Ti2HgO2 (P4mm)

Ti2HgO2 was derived from Ti2HgN2 (P4mm; itself a randomly generated crystal) by replacing N by O.

We optimised the atoms and lattice with plane-wave PBE in VASP, keeping the symmetry. For comparison we relaxed it with the machine-learned potential MACE-MPA-0, r2SCAN (our DFT code) and LDA (our DFT code).

Computing times, on virtual CPUs of a shared Intel Xeon (Granite Rapids) server
Method | k-points | One run
PBE (VASP) | 10×10×7 | not given
LDA (our DFT code) | 10×10×7 | 26 s on 1 CPU
r2SCAN (our DFT code) | 10×10×7 | 77 s on 1 CPU
MACE-MPA-0 | n/a | under 1 s on 1 CPU
One run is the wall time to compute the 5-atom cell from scratch, at fixed geometry with those k-points, plus any analysis of its bands, orbitals and charges, which differs between methods.

A machine-learned potential finds that this structure, once disturbed, distorts and gains at least 167 meV per atom. The density of states is a broadened average over interpolated bands, and can be 20% or more from the value at the Fermi level itself.

data_Ti2HgO2
_symmetry_space_group_name_H-M 'P4mm'
_symmetry_Int_Tables_number 99
_cell_length_a 3.917
_cell_length_b 3.917
_cell_length_c 5.875
_cell_angle_alpha 90
_cell_angle_beta 90
_cell_angle_gamma 90
loop_
_atom_site_label
_atom_site_fract_x
_atom_site_fract_y
_atom_site_fract_z
O1 0 0 0.9395
O2 0.5 0.5 0.7792
Ti1 0 0.5 0.8684
Hg1 0.5 0.5 0.3063

Property | Method and value
Formation energy (eV/atom) | PBE gives −1.586, MACE-MPA-0 gives −1.775, r2SCAN gives −1.726, LDA gives −1.866
Volume per atom (Å³) | PBE gives 18.03, MACE-MPA-0 gives 19.02, r2SCAN gives 16.22, LDA gives 15.38
Density of states at E_F (states/eV per atom) | PBE gives 0.82, r2SCAN gives 0.92, LDA gives 0.86

It has no band gap in PBE, and the states at the Fermi level are mainly Ti d.

At 0 K, PBE in our DFT code finds it unstable, with imaginary vibration at the zone centre (down to 57i cm⁻¹).